Relaxed surfaces of Ba8SiO6 (I4/mmm)

Miller indices refer to the conventional cell with roughly a = 5.5 Å, c = 49.6 Å. A slab's termination, or an adsorbate's site, needn't be the most stable one. Unless it was free, the lattice is the bulk crystal's, which may come from another functional.

A (001) slab (16 Ba, 12 O and 2 Si atoms), relaxed in RPBE with the first 17 atoms held:
30
Lattice="5.6245 0 0 0 5.6245 0 0 0 38.1298" pbc="T T F"
Ba 2.812 2.812 13.086
Si 0 0 14.17
Ba 2.812 0 15.943
Ba 0 2.812 15.943
O 2.812 2.812 16.075
Ba 2.812 2.812 18.777
Ba 0 0 18.942
O 2.812 0 18.87
O 0 2.812 18.87
O 0 0 21.612
Ba 2.812 0 21.669
Ba 0 2.812 21.669
O 2.812 2.812 21.719
Ba 0 0 24.503
O 2.812 0 24.503
O 0 2.812 24.503
Ba 2.812 2.812 24.503
Ba 2.812 0 7.98
Ba 0 2.812 7.98
O 0 0 8.183
Si 2.812 2.812 9.769
Ba 0 0 10.813
O 0 0 27.429
Ba 2.812 0 27.38
Ba 0 2.812 27.38
O 2.812 2.812 27.478
O 2.812 0 29.99
O 0 2.812 29.99
Ba 0 0 30.129
Ba 2.812 2.812 30.137

A (001) slab with C added as an adsorbate (16 Ba, 1 C, 12 O and 2 Si atoms), relaxed in RPBE with the first 25 atoms held:
31
Lattice="5.6245 0 0 0 5.6245 0 0 0 38.1298" pbc="T T F"
Ba 2.812 2.812 6.743
Ba 0 0 6.751
O 2.812 0 6.89
O 0 2.812 6.89
O 2.812 2.812 9.401
O 0 0 9.451
Ba 2.812 0 9.5
Ba 0 2.812 9.5
Ba 0 0 12.376
O 2.812 0 12.376
O 0 2.812 12.376
Ba 2.812 2.812 12.376
Ba 2.812 0 15.21
Ba 0 2.812 15.21
O 2.812 2.812 15.161
O 0 0 15.267
Ba 0 0 17.938
O 2.812 0 18.01
O 0 2.812 18.01
Ba 2.812 2.812 18.103
O 2.812 2.812 20.805
Ba 2.812 0 20.937
Ba 0 2.812 20.937
Si 0 0 22.71
Ba 2.812 2.812 23.793
Ba 0.008 0.008 26.174
Si 2.766 2.766 27.083
O 5.478 5.478 28.754
C 2.772 2.772 28.866
Ba 5.601 2.879 29.232
Ba 2.879 5.601 29.232
